Relaxed structures: P21212 Pd7Se4(100) on R-3m Bi(01-12)

2 cells of Pd7Se4(100) on 5 of Bi(01-12), with [010] along [4-3-11]; the film is strained by +1.8% and −2.8% in the plane and +0.8% along its normal. The learned potential PET-MAD placed the film on the substrate, for up to three pairs of terminations. DFT then relaxed up to 6 Å on each side of the interface, with the rest of the substrate held and the rest of the film rigid, and the same atoms of each slab alone.

The interface (40 Bi, 56 Pd and 32 Se atoms), relaxed in r2SCAN+rVV10:
128
Lattice="-9.0474 4.7916 0 -4.5237 -9.5832 0 0 0 38.4" pbc="T T F"
Bi -9.057 -6.556 6.808
Bi -4.533 -6.556 6.808
Bi -9.057 -1.764 6.808
Bi -4.533 -1.764 6.808
Bi -9.057 3.027 6.808
Bi -11.318 -4.536 6.871
Bi -6.794 -4.536 6.871
Bi -2.271 -4.536 6.871
Bi -6.794 0.256 6.871
Bi -2.271 0.256 6.871
Bi -9.055 -6.973 9.884
Bi -4.531 -6.974 9.884
Bi -11.317 -4.241 9.921
Bi -6.793 -4.241 9.921
Bi -2.27 -4.241 9.921
Bi -9.055 -2.182 9.884
Bi -4.531 -2.182 9.884
Bi -6.793 0.551 9.921
Bi -2.27 0.551 9.921
Bi -9.055 2.61 9.884
Bi -9.12 2.981 13.029
Bi -9.172 -1.859 13.137
Bi -9.135 -6.641 13.195
Bi -4.637 -6.609 13.167
Bi -2.438 0.183 13.21
Bi -6.921 -4.578 13.274
Bi -2.401 -4.567 13.251
Bi -11.441 -4.544 13.308
Bi -4.714 -1.864 13.347
Bi -6.995 0.252 13.343
Bi -8.536 1.803 16.003
Bi -12.682 -2.95 16.089
Bi -1.423 -0.288 16.121
Bi -8.352 -7.097 16.337
Bi -8.849 -1.837 16.312
Bi -4.613 -2.437 16.36
Bi -2.141 -4.401 16.555
Bi -10.787 -5.499 17.434
Bi -7.206 -4.286 17.411
Pd -3.859 0.007 17.454
Pd -6.016 -7.579 17.78
Bi -6.561 -0.347 18.037
Pd -9.736 -3.262 18.523
Pd -7.809 1.934 18.645
Se -4.285 -5.849 18.665
Pd -12.528 -3.384 18.912
Se -2.062 -1.306 18.92
Pd -10.411 1.161 19.129
Pd -5.094 2.159 19.165
Pd -7.316 -2.44 19.62
Se -9.865 -1.124 19.831
Se -7.276 -7.441 20.039
Pd -6.234 -5.06 20.031
Se -7.909 3.937 20.039
Se -4.932 -2.65 20.16
Pd -3.892 -0.289 20.232
Pd -1.041 0.262 20.514
Pd -3.417 -4.642 20.619
Pd -10.307 -4.911 20.794
Pd -7.966 -0.034 20.826
Pd -11.448 -2.357 21.228
Se -5.84 0.922 21.323
Se -8.191 -4.008 21.387
Pd -9.253 2.385 21.351
Se -4.428 -8.043 22.294
Pd -7.673 -6.245 22.256
Se -2.205 -3.346 22.308
Pd -5.458 -1.406 22.264
Pd -4.993 -5.717 22.622
Pd -2.682 -0.981 22.622
Pd -5.684 2.743 22.945
Pd -7.988 -2.103 22.964
Pd -11.476 -4.276 23.487
Se -5.398 -3.492 23.529
Se -10.421 -1.879 23.5
Pd -9.211 0.478 23.503
Se -3.097 1.249 23.513
Se -8.142 2.924 23.548
Pd -2.966 -4.713 24.161
Pd -0.704 0.079 24.161
Pd -7.388 -4.427 24.407
Pd -5.126 0.365 24.407
Pd -6.16 -6.939 24.846
Se -9.528 -5.394 24.787
Pd -3.898 -2.147 24.846
Se -7.266 -0.602 24.787
Pd -9.951 -3.129 25.703
Pd -7.689 1.663 25.703
Se -4.141 -6.029 25.849
Se -1.879 -1.237 25.849
Pd -12.616 -3.57 26.147
Pd -10.354 1.222 26.147
Pd -7.425 -2.389 26.467
Pd -5.163 2.403 26.467
Se -9.871 -1.017 26.936
Se -7.609 3.775 26.936
Se -7.273 -7.469 27.032
Pd -6.21 -5.015 27.024
Se -5.011 -2.677 27.032
Pd -3.948 -0.223 27.024
Pd -3.385 -4.539 27.656
Pd -1.123 0.252 27.656
Pd -10.189 -4.813 27.902
Pd -7.927 -0.021 27.902
Pd -11.403 -2.251 28.312
Pd -9.141 2.54 28.312
Se -8.031 -3.937 28.39
Se -5.769 0.854 28.39
Se -4.44 -7.906 29.233
Pd -7.695 -6.359 29.205
Se -2.178 -3.114 29.233
Pd -5.434 -1.568 29.205
Pd -5.14 -5.648 29.632
Pd -2.879 -0.856 29.632
Pd -7.983 -1.945 29.945
Pd -5.721 2.847 29.945
Pd -11.458 -4.112 30.407
Pd -9.196 0.679 30.407
Se -10.435 -1.794 30.569
Se -8.173 2.997 30.569
Pd -2.971 -4.743 30.816
Se -5.178 -3.48 30.777
Pd -0.709 0.049 30.816
Se -2.916 1.312 30.777
Pd -7.44 -4.39 31.014
Pd -5.178 0.402 31.014
Se -9.622 -5.145 31.638
Se -7.36 -0.353 31.638

The strained slab of P21212 Pd7Se4(100) alone (56 Pd and 32 Se atoms), relaxed in r2SCAN+rVV10:
88
Lattice="-9.0474 4.7916 0 -4.5237 -9.5832 0 0 0 26.88" pbc="T T F"
Pd -4.036 1.274 6.391
Se -2.194 -0.153 7.085
Se -8.714 -5.879 7.203
Se -10.473 0.063 7.272
Pd -8.757 1.683 7.533
Se -4.7 -6.264 7.561
Pd -12.484 -3.444 8.001
Pd -2.33 -2.398 8.048
Pd -9.826 -2.005 8.246
Pd -7.056 -7.181 8.355
Pd -5.559 2.164 8.445
Se -7.641 3.656 8.428
Pd -7.072 -1.991 8.545
Se -4.737 -2.667 8.683
Pd -6.11 -4.72 8.781
Pd -4.042 -0.234 8.764
Pd -3.248 -4.828 9.101
Pd -10.176 -4.642 9.053
Pd -1.08 0.371 9.184
Pd -8.511 -0.056 9.623
Se -8.138 -3.768 9.851
Pd -9.266 2.634 10.017
Se -6.29 0.662 10.14
Pd -11.49 -2.404 10.18
Pd -7.767 -6.076 10.803
Se -2.166 -3.349 10.902
Pd -5.386 -1.489 10.878
Se -4.498 -8.104 11.034
Pd -5.013 -5.751 11.214
Pd -2.699 -0.927 11.188
Pd -7.967 -2.065 11.576
Pd -5.752 2.658 11.563
Se -3.202 1.343 12.021
Pd -11.529 -4.346 12.213
Se -5.394 -3.556 12.165
Se -10.391 -1.83 12.249
Pd -9.292 0.533 12.231
Se -8.158 2.943 12.202
Pd -2.999 -4.729 12.807
Pd -0.737 0.062 12.807
Pd -7.421 -4.444 13.054
Pd -5.159 0.348 13.054
Se -9.561 -5.41 13.433
Se -7.299 -0.619 13.433
Pd -6.193 -6.956 13.492
Pd -3.932 -2.164 13.492
Pd -9.984 -3.146 14.349
Pd -7.722 1.646 14.349
Se -4.174 -6.046 14.495
Se -1.913 -1.254 14.495
Pd -12.649 -3.587 14.794
Pd -10.387 1.205 14.794
Pd -7.458 -2.406 15.114
Pd -5.196 2.386 15.114
Se -9.904 -1.033 15.582
Se -7.642 3.758 15.582
Se -7.306 -7.486 15.679
Pd -6.243 -5.032 15.671
Se -5.044 -2.694 15.679
Pd -3.981 -0.24 15.671
Pd -3.418 -4.556 16.302
Pd -1.156 0.235 16.302
Pd -10.222 -4.83 16.549
Pd -7.96 -0.038 16.549
Se -8.064 -3.954 17.037
Pd -11.436 -2.268 16.959
Se -5.803 0.837 17.037
Pd -9.174 2.523 16.959
Se -4.473 -7.923 17.88
Pd -7.729 -6.376 17.852
Se -2.211 -3.131 17.88
Pd -5.467 -1.585 17.852
Pd -5.174 -5.664 18.279
Pd -2.912 -0.873 18.279
Pd -8.016 -1.962 18.592
Pd -5.754 2.83 18.592
Pd -11.491 -4.129 19.053
Pd -9.229 0.662 19.053
Se -10.468 -1.811 19.216
Se -8.206 2.98 19.216
Se -5.211 -3.497 19.424
Se -2.95 1.295 19.424
Pd -3.004 -4.76 19.463
Pd -0.742 0.032 19.463
Pd -7.473 -4.407 19.66
Pd -5.212 0.385 19.66
Se -9.655 -5.162 20.285
Se -7.394 -0.37 20.285

The interface (40 Bi, 56 Pd and 32 Se atoms), relaxed in r2SCAN+rVV10:
128
Lattice="-9.0474 4.7916 0 -4.5237 -9.5832 0 0 0 38.4" pbc="T T F"
Bi -9.057 -6.556 6.878
Bi -4.533 -6.556 6.878
Bi -11.318 -4.536 6.941
Bi -6.794 -4.536 6.941
Bi -2.271 -4.536 6.941
Bi -9.057 -1.764 6.878
Bi -4.533 -1.764 6.878
Bi -6.794 0.256 6.941
Bi -2.271 0.256 6.941
Bi -9.057 3.027 6.878
Bi -9.055 -6.973 9.954
Bi -4.531 -6.974 9.954
Bi -11.317 -4.241 9.992
Bi -6.793 -4.241 9.992
Bi -2.27 -4.241 9.992
Bi -9.055 -2.182 9.954
Bi -4.531 -2.182 9.954
Bi -6.793 0.551 9.992
Bi -2.27 0.551 9.992
Bi -9.055 2.61 9.954
Bi -4.464 -6.648 13.233
Bi -4.503 -1.852 13.197
Bi -9.01 -6.602 13.276
Bi -11.285 -4.514 13.348
Bi -6.746 0.24 13.301
Bi -2.269 0.206 13.31
Bi -9 2.955 13.281
Bi -6.731 -4.579 13.353
Bi -2.255 -4.571 13.385
Bi -8.998 -1.843 13.355
Bi -9.579 -3.543 15.924
Bi -6.047 1.749 15.926
Bi -3.539 -3.375 16.085
Bi -5.5 -7.686 16.231
Bi -9.637 2.685 16.428
Bi -3.619 -0.079 16.504
Bi -6.525 -4.775 16.691
Bi -11.464 -1.516 17.244
Bi -8.391 -0.052 17.281
Bi -11.709 -5.331 17.965
Pd -1.922 -3.771 18.361
Se -5.515 -1.419 18.422
Pd -4.268 -8.065 18.61
Se -7.931 -6.399 18.592
Pd -4.84 -3.741 18.71
Pd -2.497 0.906 18.804
Pd -8.482 2.06 19.203
Pd -10.816 -2.833 19.53
Se -2.031 -1.461 19.558
Se -4.554 -5.944 19.799
Se -8.398 -2.927 19.852
Pd -7.374 -0.567 19.864
Pd -9.694 -5.385 19.956
Se -6.14 1.742 19.99
Pd -6.843 -4.941 20.303
Pd -4.499 -0.206 20.287
Pd -2.474 -5.233 20.701
Pd -9.186 4.333 20.65
Pd -3.603 -2.732 20.977
Pd -5.888 -7.54 21.101
Se -9.356 0.474 21.129
Se -11.607 -4.392 21.352
Se -5.607 -3.671 22.041
Pd -8.846 -1.803 22.042
Se -3.356 1.056 22.046
Pd -6.562 2.912 22.139
Pd -8.366 -6.155 22.38
Pd -6.122 -1.343 22.358
Pd -9.138 2.333 22.738
Pd -11.4 -2.42 22.772
Se -4.8 -7.029 23.343
Pd -3.615 -4.636 23.294
Se -8.774 -3.914 23.295
Se -2.537 -2.263 23.286
Pd -1.335 0.117 23.277
Se -6.507 0.832 23.342
Pd -6.388 -5.078 23.941
Pd -4.126 -0.286 23.941
Pd -10.814 -4.793 24.196
Pd -8.552 -0.002 24.196
Pd -7.322 -2.515 24.63
Se -10.696 -0.964 24.575
Pd -5.06 2.277 24.63
Se -8.434 3.828 24.575
Pd -4.335 -8.282 25.492
Pd -2.074 -3.49 25.492
Se -7.567 -6.388 25.633
Se -5.305 -1.596 25.633
Pd -4.738 -3.933 25.931
Pd -2.477 0.859 25.931
Pd -10.851 -2.758 26.253
Pd -8.589 2.033 26.253
Se -4.274 -6.172 26.746
Se -2.012 -1.38 26.746
Pd -9.63 -5.364 26.784
Se -8.44 -3.013 26.833
Pd -7.369 -0.572 26.784
Se -6.178 1.779 26.833
Pd -6.788 -4.891 27.416
Pd -4.526 -0.099 27.416
Pd -11.361 -0.407 27.712
Pd -9.099 4.384 27.712
Pd -5.8 -7.433 28.122
Pd -3.538 -2.641 28.122
Se -11.467 -4.29 28.155
Se -9.206 0.502 28.155
Pd -8.883 -1.881 29.005
Pd -6.621 2.91 29.005
Se -5.596 -3.557 29.067
Se -3.334 1.235 29.067
Pd -8.447 -6.024 29.255
Pd -6.185 -1.232 29.255
Pd -11.421 -2.387 29.802
Pd -9.159 2.404 29.802
Pd -3.57 -4.534 30.238
Pd -1.308 0.258 30.238
Se -4.84 -6.989 30.377
Se -2.578 -2.197 30.377
Se -8.74 -3.934 30.513
Se -6.479 0.857 30.513
Pd -6.414 -5.104 30.752
Pd -4.152 -0.312 30.752
Pd -10.962 -4.819 30.995
Pd -8.7 -0.028 30.995
Pd -7.247 -2.306 31.421
Pd -4.985 2.485 31.421
Se -10.873 -0.83 31.557
Se -8.611 3.962 31.557

The strained slab of P21212 Pd7Se4(100) alone (56 Pd and 32 Se atoms), relaxed in r2SCAN+rVV10:
88
Lattice="-9.0474 4.7916 0 -4.5237 -9.5832 0 0 0 26.88" pbc="T T F"
Se -7.801 -6.249 6.883
Se -5.541 -1.449 6.879
Pd -4.338 -8.316 7.208
Pd -2.08 -3.528 7.193
Pd -4.808 -3.694 7.322
Pd -2.543 1.091 7.327
Se -4.378 -6.055 7.936
Pd -10.865 -2.847 7.895
Se -2.108 -1.271 7.934
Pd -8.609 1.94 7.891
Se -8.452 -2.994 8.198
Se -6.195 1.798 8.199
Pd -9.654 -5.503 8.296
Pd -7.393 -0.71 8.296
Pd -6.801 -4.911 8.643
Pd -4.542 -0.118 8.644
Pd -11.512 -0.503 9.154
Pd -9.247 4.282 9.159
Pd -5.862 -7.418 9.471
Pd -3.598 -2.623 9.466
Se -11.61 -4.395 9.571
Se -9.348 0.393 9.574
Se -5.599 -3.681 10.427
Pd -8.827 -1.887 10.417
Se -3.34 1.109 10.428
Pd -6.566 2.908 10.418
Pd -8.371 -6.126 10.745
Pd -6.11 -1.333 10.746
Pd -11.392 -2.491 11.133
Pd -9.129 2.297 11.136
Se -4.785 -6.998 11.689
Pd -3.61 -4.639 11.668
Se -8.781 -3.933 11.699
Se -2.523 -2.206 11.688
Pd -1.348 0.152 11.668
Se -6.521 0.861 11.699
Pd -6.387 -5.081 12.309
Pd -4.125 -0.289 12.309
Pd -10.813 -4.796 12.564
Pd -8.551 -0.005 12.564
Se -10.695 -0.967 12.943
Se -8.433 3.825 12.943
Pd -7.321 -2.518 12.998
Pd -5.059 2.274 12.998
Pd -4.335 -8.285 13.86
Pd -2.073 -3.493 13.86
Se -7.566 -6.391 14.001
Se -5.304 -1.599 14.001
Pd -4.737 -3.936 14.299
Pd -2.476 0.856 14.299
Pd -10.85 -2.762 14.621
Pd -8.588 2.03 14.621
Se -4.273 -6.175 15.114
Se -2.011 -1.383 15.114
Pd -9.63 -5.367 15.152
Se -8.439 -3.016 15.201
Pd -7.368 -0.575 15.152
Se -6.177 1.776 15.201
Pd -6.787 -4.894 15.784
Pd -4.525 -0.102 15.784
Pd -11.36 -0.41 16.08
Pd -9.098 4.381 16.08
Pd -5.799 -7.436 16.49
Se -11.467 -4.293 16.523
Pd -3.538 -2.644 16.49
Se -9.205 0.499 16.523
Se -5.595 -3.56 17.435
Pd -8.882 -1.884 17.373
Se -3.333 1.232 17.435
Pd -6.62 2.907 17.373
Pd -8.446 -6.027 17.623
Pd -6.184 -1.236 17.623
Pd -11.42 -2.39 18.17
Pd -9.158 2.401 18.17
Pd -3.569 -4.537 18.607
Pd -1.307 0.255 18.607
Se -4.839 -6.992 18.745
Se -2.577 -2.2 18.745
Se -8.739 -3.937 18.881
Se -6.478 0.854 18.881
Pd -6.413 -5.107 19.12
Pd -4.151 -0.315 19.12
Pd -10.961 -4.822 19.363
Pd -8.699 -0.031 19.363
Pd -7.246 -2.309 19.789
Pd -4.984 2.482 19.789
Se -10.872 -0.833 19.925
Se -8.61 3.958 19.925

The interface (40 Bi, 56 Pd and 32 Se atoms), relaxed in r2SCAN+rVV10:
128
Lattice="-9.0474 4.7916 0 -4.5237 -9.5832 0 0 0 38.4" pbc="T T F"
Bi -9.057 -6.556 6.653
Bi -4.533 -6.556 6.653
Bi -11.318 -4.536 6.716
Bi -6.794 -4.536 6.716
Bi -2.271 -4.536 6.716
Bi -9.057 -1.764 6.653
Bi -4.533 -1.764 6.653
Bi -6.794 0.256 6.716
Bi -2.271 0.256 6.716
Bi -9.057 3.027 6.653
Bi -9.055 -6.973 9.729
Bi -4.531 -6.974 9.729
Bi -9.055 -2.182 9.729
Bi -4.531 -2.182 9.729
Bi -9.055 2.61 9.729
Bi -11.317 -4.241 9.767
Bi -6.793 -4.241 9.767
Bi -2.27 -4.241 9.767
Bi -6.793 0.551 9.767
Bi -2.27 0.551 9.767
Bi -8.987 -1.853 12.894
Bi -4.459 -6.712 13.009
Bi -11.263 -4.689 12.995
Bi -9.004 2.873 13.047
Bi -2.232 -4.623 13.095
Bi -6.718 0.156 13.098
Bi -8.961 -6.707 13.162
Bi -6.712 -4.664 13.204
Bi -2.231 0.145 13.186
Bi -4.47 -1.927 13.335
Bi -8.97 -2.283 16.025
Bi -11.162 -4.361 16.113
Bi -4.444 -7.098 16.237
Bi -6.717 0.406 16.215
Bi -2.344 -4.372 16.344
Bi -2.175 0.42 16.325
Bi -8.984 2.462 16.329
Bi -9 -7.118 16.493
Bi -6.698 -4.323 16.516
Bi -4.481 -2.193 16.565
Pd -12.399 -3.589 18.553
Se -9.299 -1.321 18.64
Pd -9.985 1.052 18.662
Se -7.236 3.534 18.712
Pd -3.866 -0.409 18.793
Pd -6.265 -5.157 19.114
Se -1.558 -1.435 19.225
Se -3.901 -6.073 19.254
Se -6.295 -0.078 19.327
Pd -5.103 2.326 19.369
Se -8.666 -4.808 19.481
Pd -7.338 -2.498 19.584
Pd -10.32 -2.875 20.151
Pd -7.92 1.769 20.226
Pd -5.546 -7.485 20.329
Pd -3.3 -2.61 20.356
Pd -11.23 -0.325 20.715
Se -3.181 1.161 20.68
Pd -8.867 4.364 20.663
Se -5.424 -3.526 20.853
Pd -8.197 -6.162 21.567
Pd -5.938 -1.257 21.622
Se -11.454 -4.234 21.801
Se -9.198 0.46 21.827
Pd -8.63 -1.872 22.113
Pd -6.339 3.018 22.094
Pd -5.699 -5.401 22.403
Pd -3.433 -0.591 22.385
Pd -4.419 -8.027 22.927
Se -8.171 -4.107 22.92
Pd -2.146 -3.22 22.947
Se -0.976 -0.816 22.911
Se -5.947 0.784 22.929
Se -3.246 -5.615 22.953
Pd -10.709 -2.779 23.629
Pd -8.424 2.018 23.584
Pd -6.221 -3.067 23.837
Pd -3.959 1.724 23.837
Se -6.338 -6.896 24.217
Se -4.077 -2.105 24.217
Pd -9.712 -5.346 24.272
Pd -7.45 -0.554 24.272
Pd -3.652 -4.37 25.134
Pd -1.39 0.421 25.134
Se -9.467 -1.473 25.275
Se -7.206 3.319 25.275
Pd -12.296 -3.928 25.573
Pd -10.034 0.864 25.573
Pd -6.183 -5.102 25.895
Pd -3.921 -0.31 25.895
Se -3.649 -6.462 26.426
Se -1.387 -1.67 26.426
Se -8.624 -4.856 26.482
Pd -7.447 -2.503 26.461
Se -6.363 -0.064 26.482
Pd -5.185 2.289 26.461
Pd -10.268 -2.977 27.109
Pd -8.006 1.815 27.109
Pd -5.633 -7.425 27.37
Pd -3.371 -2.634 27.37
Se -5.53 -3.573 27.726
Se -3.268 1.218 27.726
Pd -11.147 -0.352 27.781
Pd -8.885 4.44 27.781
Pd -8.164 -6.039 28.586
Pd -5.902 -1.248 28.586
Se -11.39 -4.289 28.878
Se -9.128 0.502 28.878
Pd -8.592 -1.906 28.975
Pd -6.33 2.886 28.975
Pd -5.721 -5.315 29.492
Pd -3.459 -0.523 29.492
Se -3.22 -5.568 29.943
Se -0.958 -0.776 29.943
Pd -4.456 -8.014 29.991
Pd -2.194 -3.223 29.991
Se -7.949 -3.949 30.089
Se -5.687 0.843 30.089
Pd -10.734 -2.558 30.458
Pd -8.472 2.234 30.458
Pd -8.322 -7.412 30.878
Pd -9.845 -5.123 30.886
Pd -6.06 -2.62 30.878
Pd -7.583 -0.331 30.886
Se -6.033 -6.778 31.522
Se -3.771 -1.987 31.522
Pd -4.354 -4.489 31.765
Pd -2.092 0.303 31.765

The strained slab of P21212 Pd7Se4(100) alone (56 Pd and 32 Se atoms), relaxed in r2SCAN+rVV10:
88
Lattice="-9.0474 4.7916 0 -4.5237 -9.5832 0 0 0 26.88" pbc="T T F"
Se -9.29 -1.341 6.747
Se -7.028 3.451 6.747
Pd -12.311 -3.86 7.17
Pd -10.049 0.931 7.17
Se -3.819 -6.213 7.479
Se -1.557 -1.422 7.479
Pd -6.155 -5.13 7.647
Pd -3.894 -0.339 7.646
Se -8.559 -4.773 7.873
Se -6.297 0.019 7.873
Pd -7.367 -2.311 7.957
Pd -5.105 2.48 7.957
Pd -10.204 -2.85 8.405
Pd -7.942 1.941 8.405
Pd -5.484 -7.489 8.714
Pd -3.222 -2.697 8.714
Pd -11.249 -0.421 9.076
Pd -8.987 4.37 9.076
Se -5.406 -3.457 9.231
Se -3.144 1.335 9.231
Pd -8.229 -5.97 10.066
Se -11.466 -4.194 10.077
Pd -5.968 -1.178 10.066
Se -9.204 0.597 10.077
Pd -8.662 -1.736 10.439
Pd -6.401 3.056 10.439
Pd -5.673 -5.392 10.747
Pd -3.411 -0.6 10.747
Pd -4.393 -8.015 11.307
Se -3.231 -5.646 11.311
Pd -2.131 -3.223 11.307
Se -0.969 -0.854 11.311
Se -8.25 -3.934 11.356
Se -5.989 0.858 11.356
Pd -10.689 -2.787 11.965
Pd -8.427 2.005 11.965
Pd -6.219 -3.065 12.213
Pd -3.958 1.727 12.213
Se -6.337 -6.894 12.592
Pd -9.711 -5.344 12.647
Se -4.075 -2.102 12.592
Pd -7.449 -0.552 12.647
Pd -3.65 -4.368 13.509
Pd -1.389 0.424 13.509
Se -9.466 -1.47 13.65
Se -7.205 3.321 13.65
Pd -12.295 -3.925 13.948
Pd -10.033 0.866 13.948
Pd -6.182 -5.1 14.27
Pd -3.92 -0.308 14.27
Se -3.648 -6.46 14.801
Pd -7.445 -2.501 14.835
Se -1.386 -1.668 14.801
Pd -5.184 2.291 14.835
Se -8.623 -4.854 14.857
Se -6.362 -0.062 14.857
Pd -10.267 -2.975 15.484
Pd -8.005 1.817 15.484
Pd -5.632 -7.423 15.745
Pd -3.37 -2.631 15.745
Se -5.529 -3.571 16.101
Se -3.267 1.221 16.101
Pd -11.146 -0.349 16.156
Pd -8.884 4.442 16.156
Pd -8.163 -6.037 16.961
Pd -5.901 -1.245 16.961
Se -11.389 -4.287 17.253
Pd -8.591 -1.903 17.349
Se -9.127 0.505 17.253
Pd -6.329 2.888 17.349
Pd -5.72 -5.313 17.867
Pd -3.458 -0.521 17.867
Se -3.219 -5.566 18.318
Se -0.957 -0.774 18.318
Pd -4.455 -8.012 18.366
Pd -2.193 -3.22 18.366
Se -7.948 -3.946 18.464
Se -5.686 0.845 18.464
Pd -10.733 -2.556 18.833
Pd -8.471 2.236 18.833
Pd -8.321 -7.409 19.253
Pd -9.844 -5.12 19.261
Pd -6.059 -2.618 19.253
Pd -7.582 -0.329 19.261
Se -6.032 -6.776 19.897
Se -3.77 -1.984 19.897
Pd -4.353 -4.487 20.14
Pd -2.091 0.305 20.14
